Relaxed structures from a DFT study of InMe3 adsorbed on amorphous HfO2 with 6.7 OH per nm²

They can include metastable forms and reference structures, such as a clean host or a free molecule. Learned potentials proposed many of the starting structures, and made any amorphous part.

A slab (C3H23Hf28InO63), relaxed in r2SCAN+rVV10 with the first 49 atoms held:
118
Lattice="11.0452 0 0 -0.3012 10.8186 0 0 0 34" pbc="T T F"
H 3.936 6.808 5
O 4.146 7.473 5.655
H 0.503 1.544 6.021
H 2.618 3.776 6.006
O 1.034 0.885 6.479
O 1.971 3.436 6.627
H 6.892 8.544 6.691
O 1.544 9.102 6.869
O 9.528 8.735 7.066
Hf 3.057 7.979 7.209
H 4.377 10.627 7.22
O 2.018 6.307 7.3
O 4.565 9.685 7.311
O 6.901 8.257 7.61
Hf -0.088 9.996 7.559
O 10.165 4.413 7.75
Hf 2.333 1.742 7.914
O 4.261 1.958 7.916
Hf 1.026 4.792 7.981
H 6.879 6.044 7.958
O 9.872 0.572 8.287
O 6.962 5.309 8.578
O 7.571 2.533 8.751
Hf 8.725 8.243 8.782
O 1.72 0.124 8.932
Hf 5.617 9.168 9.042
O 1.548 3.061 9.13
Hf 8.717 4.309 9.109
O 3.958 7.954 9.117
Hf 5.618 2.347 9.356
O 9.403 6.454 9.389
O 10.53 9.066 9.431
O 5.564 0.263 9.567
Hf 8.797 1.012 9.78
O 7.66 9.826 9.836
O 0.983 5.385 9.872
O 5.046 4.194 9.951
O 6.887 7.56 9.973
O 9.74 2.813 10.215
Hf 6.206 5.764 10.69
O 1.466 8.172 10.661
Hf 0.733 10.249 10.7
Hf -0.152 6.857 10.828
Hf 0.517 3.438 10.92
O 7.726 4.499 10.956
O 4.279 2.079 11.061
O 6.846 1.814 11.203
Hf 3.387 7.977 11.179
O 5.192 9.052 11.168
O 9.966 0.157 11.257
O 0.982 1.475 11.332
O 4.17 6.116 11.33
Hf 5.164 0.307 11.631
O 10.3 5.043 11.598
O 2.8 10.183 11.55
Hf 7.373 8.697 11.743
Hf 4.028 4.001 11.77
O 9.399 8.093 11.779
O 2.089 3.877 12.158
O 6.728 6.885 12.467
O 6.691 10.461 12.49
Hf 7.484 3.126 12.613
O 5.777 4.248 12.602
O 0.462 9.885 12.739
O 0.386 6.888 12.928
Hf 10.79 1.058 12.984
O 8.863 1.72 13.249
O -0.07 3.148 13.22
O 2.99 8.124 13.246
O 4.437 0.177 13.521
Hf 10.219 5.149 13.582
Hf 10.125 8.587 13.729
Hf 2.272 10.117 13.749
O 8.278 4.687 13.808
O 7.939 8.762 13.826
H 5.787 4.858 13.925
O 1.584 1.226 14.042
O 3.208 5.209 14.005
Hf 7.914 0.134 14.143
O 6.573 1.873 14.09
Hf 1.865 3.323 14.159
O 3.908 2.869 14.282
Hf 7.404 6.686 14.379
Hf 1.944 6.769 14.365
O 9.627 10.51 14.372
O 9.444 6.834 14.591
O 0.747 5.04 14.807
O 5.872 5.303 14.842
O 0.982 8.622 14.947
Hf 4.938 1.348 15.092
O 3.129 10.722 15.685
O 6.244 10.713 15.706
Hf 4.187 4.685 15.826
O 6.621 7.66 15.935
H 6.147 9.791 16.011
O 2.365 3.571 16.232
O 2.937 6.442 16.164
H 0.666 0.779 16.364
H 6.046 7.175 16.547
H 2.601 10.713 16.492
O 5.056 2.819 16.609
H 1.685 4.09 16.678
H 3.048 6.944 16.981
H 10.649 6.405 17.082
C 0.266 0.243 17.226
H 10.222 0.302 17.186
In 0.613 8.969 17.242
H 9.286 7.508 17.322
H 5.456 2.82 17.48
O 4.92 5.535 17.49
H 3.465 8.824 17.464
C 10.314 7.296 17.617
H 5.651 5.232 18.031
H 0.606 0.742 18.137
C 2.623 8.772 18.16
H 10.332 7.081 18.688
H 2.708 7.851 18.745
H 2.754 9.595 18.869

A slab (C3H23Hf28InO63), relaxed in r2SCAN+rVV10 with the first 49 atoms held:
118
Lattice="11.0452 0 0 -0.3012 10.8186 0 0 0 34" pbc="T T F"
H 3.936 6.808 5
O 4.146 7.473 5.655
H 0.503 1.544 6.021
H 2.618 3.776 6.006
O 1.034 0.885 6.479
O 1.971 3.436 6.627
H 6.892 8.544 6.691
O 1.544 9.102 6.869
O 9.528 8.735 7.066
Hf 3.057 7.979 7.209
H 4.377 10.627 7.22
O 2.018 6.307 7.3
O 4.565 9.685 7.311
O 6.901 8.257 7.61
Hf -0.088 9.996 7.559
O 10.165 4.413 7.75
Hf 2.333 1.742 7.914
O 4.261 1.958 7.916
Hf 1.026 4.792 7.981
H 6.879 6.044 7.958
O 9.872 0.572 8.287
O 6.962 5.309 8.578
O 7.571 2.533 8.751
Hf 8.725 8.243 8.782
O 1.72 0.124 8.932
Hf 5.617 9.168 9.042
O 1.548 3.061 9.13
Hf 8.717 4.309 9.109
O 3.958 7.954 9.117
Hf 5.618 2.347 9.356
O 9.403 6.454 9.389
O 10.53 9.066 9.431
O 5.564 0.263 9.567
Hf 8.797 1.012 9.78
O 7.66 9.826 9.836
O 0.983 5.385 9.872
O 5.046 4.194 9.951
O 6.887 7.56 9.973
O 9.74 2.813 10.215
Hf 6.206 5.764 10.69
O 1.466 8.172 10.661
Hf 0.733 10.249 10.7
Hf -0.152 6.857 10.828
Hf 0.517 3.438 10.92
O 7.726 4.499 10.956
O 4.279 2.079 11.061
O 6.846 1.814 11.203
Hf 3.387 7.977 11.179
O 5.192 9.052 11.168
O 9.97 0.158 11.251
O 0.988 1.473 11.333
O 4.17 6.116 11.331
O 2.804 10.178 11.545
Hf 5.169 0.309 11.629
O 10.299 5.04 11.591
Hf 7.374 8.695 11.748
Hf 4.022 4.006 11.761
O 9.395 8.087 11.783
O 2.089 3.859 12.164
O 6.724 6.882 12.469
O 6.687 10.457 12.502
Hf 7.476 3.12 12.621
O 5.763 4.231 12.612
O 0.467 9.876 12.741
O 0.384 6.884 12.922
Hf 10.79 1.061 12.98
O 8.857 1.72 13.25
O -0.073 3.148 13.222
O 2.978 8.126 13.246
O 4.409 0.228 13.502
Hf 10.219 5.147 13.573
Hf 10.127 8.584 13.741
Hf 2.277 10.12 13.739
O 8.277 4.687 13.8
O 7.938 8.754 13.836
H 5.789 4.844 13.937
O 3.21 5.189 14.001
O 1.575 1.22 14.063
O 6.571 1.864 14.115
Hf 7.917 0.128 14.155
Hf 1.867 3.321 14.175
O 9.631 10.517 14.339
O 3.899 2.859 14.354
Hf 7.405 6.678 14.38
Hf 1.95 6.762 14.363
O 9.446 6.825 14.612
O 0.754 5.042 14.787
O 5.881 5.286 14.854
O 0.938 8.577 14.969
Hf 4.94 1.314 15.119
O 3.158 10.625 15.662
O 6.229 10.684 15.702
Hf 4.193 4.656 15.828
O 6.613 7.64 15.939
H 6.148 9.763 16.013
O 3.043 6.503 16.114
O 2.337 3.62 16.256
H 6.045 7.147 16.55
H 2.69 10.457 16.49
O 5.049 2.788 16.638
H 8.723 9.126 16.617
H 1.67 4.169 16.69
H -0.093 5.827 16.909
H 9.593 10.658 16.926
H 3.133 6.924 16.973
In 0.351 8.573 17.238
C 9.477 9.619 17.234
H 5.46 2.787 17.503
O 4.887 5.492 17.523
C 0.244 6.438 17.745
H 5.551 5.148 18.121
H 1.194 6.047 18.119
H 3.014 9.198 18.062
H 2.012 10.662 18.245
C 2.012 9.568 18.297
H 9.111 9.595 18.264
H 10.551 6.348 18.547
H 1.831 9.321 19.347

A slab (C3H23Hf28InO63), relaxed in r2SCAN+rVV10 with the first 49 atoms held:
118
Lattice="11.0452 0 0 -0.3012 10.8186 0 0 0 34" pbc="T T F"
H 3.936 6.808 5
O 4.146 7.473 5.655
H 0.503 1.544 6.021
H 2.618 3.776 6.006
O 1.034 0.885 6.479
O 1.971 3.436 6.627
H 6.892 8.544 6.691
O 1.544 9.102 6.869
O 9.528 8.735 7.066
Hf 3.057 7.979 7.209
H 4.377 10.627 7.22
O 2.018 6.307 7.3
O 4.565 9.685 7.311
O 6.901 8.257 7.61
Hf -0.088 9.996 7.559
O 10.165 4.413 7.75
Hf 2.333 1.742 7.914
O 4.261 1.958 7.916
Hf 1.026 4.792 7.981
H 6.879 6.044 7.958
O 9.872 0.572 8.287
O 6.962 5.309 8.578
O 7.571 2.533 8.751
Hf 8.725 8.243 8.782
O 1.72 0.124 8.932
Hf 5.617 9.168 9.042
O 1.548 3.061 9.13
Hf 8.717 4.309 9.109
O 3.958 7.954 9.117
Hf 5.618 2.347 9.356
O 9.403 6.454 9.389
O 10.53 9.066 9.431
O 5.564 0.263 9.567
Hf 8.797 1.012 9.78
O 7.66 9.826 9.836
O 0.983 5.385 9.872
O 5.046 4.194 9.951
O 6.887 7.56 9.973
O 9.74 2.813 10.215
Hf 6.206 5.764 10.69
O 1.466 8.172 10.661
Hf 0.733 10.249 10.7
Hf -0.152 6.857 10.828
Hf 0.517 3.438 10.92
O 7.726 4.499 10.956
O 4.279 2.079 11.061
O 6.846 1.814 11.203
Hf 3.387 7.977 11.179
O 5.192 9.052 11.168
O 9.961 0.167 11.258
O 0.982 1.479 11.337
O 4.172 6.114 11.326
Hf 5.156 0.299 11.637
O 10.297 5.037 11.594
O 2.799 10.182 11.553
Hf 4.021 4.004 11.763
O 9.405 8.098 11.809
Hf 7.385 8.689 11.753
O 2.085 3.874 12.161
O 6.743 6.874 12.464
O 6.699 10.454 12.493
Hf 7.478 3.125 12.603
O 5.771 4.247 12.597
O 0.451 9.906 12.727
O 0.4 6.864 12.91
Hf 10.789 1.064 12.986
O -0.071 3.152 13.227
O 3.033 8.113 13.239
O 8.857 1.728 13.263
O 4.445 0.147 13.538
Hf 10.24 5.145 13.58
O 8.278 4.718 13.776
Hf 10.167 8.601 13.769
Hf 2.253 10.09 13.76
H 5.752 4.926 13.868
O 7.911 8.739 13.877
O 3.209 5.204 14.004
Hf 7.908 0.137 14.147
O 1.573 1.225 14.067
O 6.556 1.865 14.076
Hf 1.864 3.329 14.163
O 3.9 2.865 14.281
Hf 7.461 6.652 14.365
Hf 1.938 6.801 14.363
O 9.618 10.518 14.374
O 9.486 6.831 14.604
O 0.764 5.045 14.813
O 5.847 5.369 14.789
O 1.007 8.625 14.844
Hf 4.921 1.351 15.086
O 3.121 10.697 15.711
Hf 4.197 4.695 15.796
O 6.263 10.774 15.753
O 2.385 3.58 16.241
O 2.952 6.47 16.158
O 6.854 7.408 16.181
H 6.158 9.902 16.16
H 8.095 4.481 16.507
H 2.521 10.746 16.461
O 5.109 2.86 16.578
H 6.096 6.933 16.579
H 1.708 4.109 16.678
H 9.821 4.827 16.704
H 9.312 9.284 16.822
H 3.14 6.923 16.984
H 10.715 8.244 17.084
C 8.847 4.874 17.2
H 5.74 2.927 17.297
O 4.959 5.607 17.426
C 9.77 8.573 17.518
In 8.393 6.927 17.871
H 8.876 4.203 18.064
H 5.605 5.342 18.084
H 9.981 9.119 18.439
H 6.1 7.565 19.292
C 7.014 7.036 19.569
H 6.734 6.051 19.95
H 7.479 7.582 20.393

A slab (C3H23Hf28InO63), relaxed in r2SCAN+rVV10 with the first 49 atoms held:
118
Lattice="11.0452 0 0 -0.3012 10.8186 0 0 0 34" pbc="T T F"
H 3.936 6.808 5
O 4.146 7.473 5.655
H 0.503 1.544 6.021
H 2.618 3.776 6.006
O 1.034 0.885 6.479
O 1.971 3.436 6.627
H 6.892 8.544 6.691
O 1.544 9.102 6.869
O 9.528 8.735 7.066
Hf 3.057 7.979 7.209
H 4.377 10.627 7.22
O 2.018 6.307 7.3
O 4.565 9.685 7.311
O 6.901 8.257 7.61
Hf -0.088 9.996 7.559
O 10.165 4.413 7.75
Hf 2.333 1.742 7.914
O 4.261 1.958 7.916
Hf 1.026 4.792 7.981
H 6.879 6.044 7.958
O 9.872 0.572 8.287
O 6.962 5.309 8.578
O 7.571 2.533 8.751
Hf 8.725 8.243 8.782
O 1.72 0.124 8.932
Hf 5.617 9.168 9.042
O 1.548 3.061 9.13
Hf 8.717 4.309 9.109
O 3.958 7.954 9.117
Hf 5.618 2.347 9.356
O 9.403 6.454 9.389
O 10.53 9.066 9.431
O 5.564 0.263 9.567
Hf 8.797 1.012 9.78
O 7.66 9.826 9.836
O 0.983 5.385 9.872
O 5.046 4.194 9.951
O 6.887 7.56 9.973
O 9.74 2.813 10.215
Hf 6.206 5.764 10.69
O 1.466 8.172 10.661
Hf 0.733 10.249 10.7
Hf -0.152 6.857 10.828
Hf 0.517 3.438 10.92
O 7.726 4.499 10.956
O 4.279 2.079 11.061
O 6.846 1.814 11.203
Hf 3.387 7.977 11.179
O 5.192 9.052 11.168
O 9.96 0.167 11.258
O 0.982 1.479 11.337
O 4.172 6.114 11.326
Hf 5.155 0.299 11.637
O 10.297 5.037 11.594
O 2.799 10.182 11.552
Hf 4.021 4.004 11.763
O 9.405 8.098 11.807
Hf 7.385 8.69 11.752
O 2.085 3.874 12.16
O 6.744 6.875 12.464
O 6.698 10.455 12.493
Hf 7.478 3.125 12.604
O 5.771 4.247 12.598
O 0.451 9.906 12.727
O 0.399 6.864 12.911
Hf 10.789 1.064 12.986
O -0.072 3.152 13.227
O 3.032 8.113 13.239
O 8.857 1.729 13.262
O 4.445 0.148 13.538
Hf 10.239 5.146 13.58
O 8.278 4.717 13.778
Hf 10.166 8.601 13.768
Hf 2.253 10.09 13.76
H 5.753 4.924 13.87
O 7.913 8.741 13.874
O 3.207 5.204 14.004
Hf 7.908 0.138 14.147
O 1.573 1.225 14.066
O 6.556 1.865 14.077
Hf 1.863 3.329 14.163
O 3.9 2.865 14.281
Hf 7.458 6.654 14.365
Hf 1.937 6.801 14.364
O 9.618 10.519 14.374
O 9.483 6.832 14.605
O 0.761 5.045 14.814
O 5.848 5.368 14.79
O 1.007 8.626 14.844
Hf 4.921 1.351 15.086
O 3.12 10.697 15.711
Hf 4.196 4.694 15.796
O 6.262 10.77 15.75
O 2.384 3.58 16.241
O 2.95 6.469 16.159
O 6.83 7.434 16.165
H 6.156 9.895 16.15
H 8.048 4.526 16.536
H 2.52 10.746 16.461
O 5.108 2.859 16.579
H 6.077 6.953 16.565
H 1.707 4.111 16.678
H 9.775 4.855 16.746
H 9.301 9.329 16.813
H 3.139 6.922 16.985
H 10.691 8.268 17.062
C 8.798 4.918 17.232
H 5.735 2.925 17.301
O 4.958 5.607 17.425
C 9.754 8.611 17.504
In 8.359 6.984 17.874
H 8.81 4.256 18.102
H 5.616 5.342 18.071
H 9.982 9.152 18.424
H 6.051 7.655 19.247
C 6.966 7.147 19.555
H 6.688 6.175 19.971
H 7.418 7.729 20.36

The free adsorbate (C3H9In), relaxed in r2SCAN+rVV10:
13
C3H9In
In -0.019 -0.001 -0.006
C -0.724 1.999 -0.457
H -0.012 2.526 -1.093
H -0.817 2.567 0.471
H -1.697 1.985 -0.947
C -1.367 -1.699 -0.032
H -2.357 -1.427 -0.394
H -1.464 -2.104 0.977
H -0.963 -2.491 -0.664
C 2.074 -0.301 0.483
H 2.652 -0.373 -0.441
H 2.468 0.54 1.054
H 2.227 -1.22 1.048
